Relaxed structures from a DFT study of MoO2Cl2 adsorbed on Si(111), with one Cl on each top Si atom

They can include metastable forms and reference structures, such as a clean host or a free molecule. Learned potentials proposed many of the starting structures, and made any amorphous part.

A slab (Cl11H9MoO2Si54), relaxed in r2SCAN+rVV10 with the first 27 atoms held:
77
Lattice="11.531 0 0 -5.7655 9.9862 0 0 0 32" pbc="T T F"
H 1.921 1.11 5
H 5.765 1.11 5
H 9.609 1.11 5
H 0 4.439 5
H 3.843 4.439 5
H 7.687 4.439 5
H -1.922 7.767 5
H 1.921 7.767 5
H 5.765 7.767 5
Si 1.922 1.11 6.495
Si 5.766 1.11 6.495
Si 9.609 1.11 6.495
Si 0 4.438 6.495
Si 3.844 4.438 6.495
Si 7.687 4.438 6.495
Si -1.922 7.767 6.495
Si 1.922 7.767 6.495
Si 5.766 7.767 6.495
Si 0 0 7.28
Si 3.844 0 7.28
Si 7.687 0 7.28
Si -1.922 3.329 7.28
Si 1.922 3.329 7.28
Si 5.766 3.329 7.28
Si -3.844 6.657 7.28
Si 0 6.657 7.28
Si 3.844 6.657 7.28
Si 0 0 9.628
Si 3.845 0 9.629
Si 7.687 0 9.629
Si -1.922 3.329 9.628
Si 1.923 3.329 9.628
Si 5.766 3.329 9.628
Si -3.843 6.657 9.629
Si 0 6.657 9.629
Si 3.843 6.657 9.629
Si 0.001 2.219 10.413
Si 3.845 2.219 10.415
Si 7.688 2.219 10.415
Si -1.921 5.547 10.417
Si 1.922 5.547 10.417
Si 5.766 5.547 10.415
Si -3.842 8.876 10.414
Si 0.001 8.876 10.416
Si 3.844 8.876 10.414
Si 0.001 2.22 12.766
Si 3.846 2.22 12.77
Si 7.687 2.22 12.77
Si -1.919 5.546 12.774
Si 1.921 5.546 12.774
Si 5.766 5.546 12.77
Si -3.841 8.876 12.768
Si 0.001 8.876 12.772
Si 3.843 8.876 12.768
Si 1.923 1.11 13.535
Si 5.767 1.109 13.543
Si 9.611 1.11 13.535
Si 0.002 4.435 13.548
Si 3.845 4.438 13.543
Si 7.689 4.438 13.543
Si -1.921 7.766 13.542
Si 1.923 7.766 13.542
Si 5.767 7.767 13.533
Cl 1.924 1.115 15.596
Cl 5.768 1.107 15.605
Cl 9.612 1.115 15.596
Cl 0.002 4.418 15.607
Cl 3.847 4.438 15.605
Cl 7.689 4.438 15.605
Cl -1.924 7.768 15.605
Cl 1.928 7.769 15.605
Cl 5.768 7.762 15.599
O 0.006 1.567 18.295
Cl -3.892 8.937 18.601
Cl 3.906 8.936 18.602
Mo 0.007 0.1 19.107
O 0.007 0.458 20.743

A slab (Cl11H9MoO2Si54), relaxed in r2SCAN+rVV10 with the first 27 atoms held:
77
Lattice="11.531 0 0 -5.7655 9.9862 0 0 0 32" pbc="T T F"
H 1.921 1.11 5
H 5.765 1.11 5
H 9.609 1.11 5
H 0 4.439 5
H 3.843 4.439 5
H 7.687 4.439 5
H -1.922 7.767 5
H 1.921 7.767 5
H 5.765 7.767 5
Si 1.922 1.11 6.495
Si 5.766 1.11 6.495
Si 9.609 1.11 6.495
Si 0 4.438 6.495
Si 3.844 4.438 6.495
Si 7.687 4.438 6.495
Si -1.922 7.767 6.495
Si 1.922 7.767 6.495
Si 5.766 7.767 6.495
Si 0 0 7.28
Si 3.844 0 7.28
Si 7.687 0 7.28
Si -1.922 3.329 7.28
Si 1.922 3.329 7.28
Si 5.766 3.329 7.28
Si -3.844 6.657 7.28
Si 0 6.657 7.28
Si 3.844 6.657 7.28
Si 0 0 9.629
Si 3.844 -0.001 9.628
Si 7.688 0 9.629
Si -1.922 3.33 9.629
Si 1.922 3.329 9.628
Si 5.766 3.329 9.628
Si -3.843 6.657 9.628
Si 0 6.657 9.628
Si 3.844 6.657 9.629
Si 0 2.219 10.415
Si 3.845 2.218 10.413
Si 7.689 2.219 10.415
Si -1.921 5.548 10.418
Si 1.922 5.547 10.415
Si 5.767 5.547 10.415
Si -3.843 8.875 10.414
Si 0.001 8.875 10.415
Si 3.845 8.876 10.416
Si 0 2.219 12.77
Si 3.844 2.217 12.768
Si 7.689 2.219 12.77
Si -1.921 5.549 12.775
Si 1.921 5.548 12.77
Si 5.767 5.548 12.77
Si -3.843 8.874 12.769
Si 0 8.874 12.769
Si 3.844 8.876 12.772
Si 1.922 1.107 13.536
Si 5.768 1.107 13.536
Si 9.61 1.109 13.542
Si 0.001 4.437 13.542
Si 3.845 4.436 13.533
Si 7.688 4.437 13.542
Si -1.921 7.769 13.547
Si 1.923 7.766 13.542
Si 5.767 7.766 13.542
Cl 1.926 1.101 15.597
Cl 5.765 1.101 15.598
Cl 9.611 1.111 15.604
Cl 0.007 4.434 15.604
Cl 3.846 4.44 15.598
Cl 7.684 4.434 15.605
Cl -1.92 7.784 15.607
Cl 1.922 7.764 15.604
Cl 5.769 7.764 15.604
O 3.838 0.658 18.309
Cl 1.975 3.278 18.604
Cl 5.708 3.273 18.604
Mo 3.84 2.129 19.116
O 3.84 1.776 20.753

A slab (Cl11H9MoO2Si54), relaxed in r2SCAN+rVV10 with the first 27 atoms held:
77
Lattice="11.531 0 0 -5.7655 9.9862 0 0 0 32" pbc="T T F"
H 1.921 1.11 5
H 5.765 1.11 5
H 9.609 1.11 5
H 0 4.439 5
H 3.843 4.439 5
H 7.687 4.439 5
H -1.922 7.767 5
H 1.921 7.767 5
H 5.765 7.767 5
Si 1.922 1.11 6.495
Si 5.766 1.11 6.495
Si 9.609 1.11 6.495
Si 0 4.438 6.495
Si 3.844 4.438 6.495
Si 7.687 4.438 6.495
Si -1.922 7.767 6.495
Si 1.922 7.767 6.495
Si 5.766 7.767 6.495
Si 0 0 7.28
Si 3.844 0 7.28
Si 7.687 0 7.28
Si -1.922 3.329 7.28
Si 1.922 3.329 7.28
Si 5.766 3.329 7.28
Si -3.844 6.657 7.28
Si 0 6.657 7.28
Si 3.844 6.657 7.28
Si 0.001 0 9.629
Si 7.688 0 9.629
Si -1.921 3.329 9.629
Si 1.922 3.328 9.628
Si 5.767 3.328 9.628
Si -3.842 6.658 9.629
Si -0.002 6.657 9.628
Si 3.844 6.658 9.628
Si -1.922 9.984 9.628
Si 0.001 2.219 10.417
Si 3.844 2.216 10.409
Si 7.689 2.219 10.416
Si -1.922 5.547 10.419
Si 1.921 5.548 10.41
Si 5.767 5.548 10.411
Si -3.844 8.876 10.418
Si 0.001 8.876 10.415
Si 3.845 8.877 10.415
Si 0.002 2.219 12.774
Si 3.845 2.214 12.762
Si 7.689 2.22 12.771
Si -1.923 5.547 12.776
Si 1.918 5.55 12.763
Si 5.77 5.551 12.765
Si -3.844 8.876 12.775
Si 0 8.875 12.771
Si 3.846 8.877 12.771
Si 1.924 1.109 13.543
Si 5.768 1.108 13.538
Si 9.611 1.109 13.543
Si 0.002 4.438 13.544
Si 3.844 4.437 13.511
Si 7.686 4.437 13.547
Si -1.921 7.766 13.545
Si 1.924 7.768 13.539
Si 5.765 7.766 13.546
Cl 1.934 1.113 15.606
Cl 5.767 1.112 15.6
Cl 9.612 1.109 15.604
Cl 0.012 4.442 15.607
Cl 3.828 4.422 15.577
Cl 7.668 4.442 15.607
Cl 5.762 7.746 15.605
Cl -1.919 7.766 15.606
Cl 1.93 7.76 15.601
O 5.661 5.681 18.256
Cl 4.545 2.678 18.69
Cl 2.453 5.77 18.665
Mo 4.47 4.884 19.127
O 4.817 5.132 20.747

A slab (Cl11H9MoO2Si54), relaxed in r2SCAN+rVV10 with the first 27 atoms held:
77
Lattice="11.531 0 0 -5.7655 9.9862 0 0 0 32" pbc="T T F"
H 1.921 1.11 5
H 5.765 1.11 5
H 9.609 1.11 5
H 0 4.439 5
H 3.843 4.439 5
H 7.687 4.439 5
H -1.922 7.767 5
H 1.921 7.767 5
H 5.765 7.767 5
Si 1.922 1.11 6.495
Si 5.766 1.11 6.495
Si 9.609 1.11 6.495
Si 0 4.438 6.495
Si 3.844 4.438 6.495
Si 7.687 4.438 6.495
Si -1.922 7.767 6.495
Si 1.922 7.767 6.495
Si 5.766 7.767 6.495
Si 0 0 7.28
Si 3.844 0 7.28
Si 7.687 0 7.28
Si -1.922 3.329 7.28
Si 1.922 3.329 7.28
Si 5.766 3.329 7.28
Si -3.844 6.657 7.28
Si 0 6.657 7.28
Si 3.844 6.657 7.28
Si 0 0.001 9.629
Si 7.687 0.001 9.629
Si -1.921 3.329 9.63
Si 1.922 3.329 9.629
Si 5.766 3.329 9.628
Si -3.843 6.658 9.629
Si -0.001 6.657 9.629
Si 3.844 6.659 9.628
Si -1.921 9.985 9.628
Si 0.001 2.219 10.418
Si 3.845 2.218 10.412
Si 7.688 2.22 10.417
Si -1.922 5.547 10.419
Si 1.922 5.548 10.413
Si 5.767 5.548 10.412
Si -3.843 8.877 10.416
Si 0.001 8.876 10.416
Si 3.844 8.878 10.415
Si 0.001 2.221 12.774
Si 3.845 2.217 12.766
Si 7.688 2.222 12.773
Si -1.923 5.548 12.777
Si 1.921 5.55 12.767
Si 5.769 5.553 12.766
Si -3.842 8.879 12.771
Si 0 8.875 12.772
Si 3.844 8.88 12.77
Si 1.924 1.111 13.544
Si 5.767 1.109 13.539
Si 9.61 1.111 13.544
Si 0.002 4.439 13.545
Si 3.846 4.439 13.522
Si 7.685 4.44 13.548
Si -1.922 7.768 13.546
Si 1.924 7.768 13.542
Si 5.765 7.771 13.54
Cl 1.931 1.111 15.605
Cl 5.767 1.106 15.601
Cl 9.609 1.111 15.605
Cl 0.01 4.442 15.608
Cl 3.834 4.426 15.588
Cl 7.667 4.445 15.611
Cl -1.925 7.765 15.607
Cl 1.932 7.759 15.604
Cl 5.767 7.761 15.598
O 5.91 6.152 18.308
Cl 5.267 3.012 18.655
Cl 2.728 5.754 18.731
Mo 4.857 5.165 19.162
O 5.177 5.417 20.786
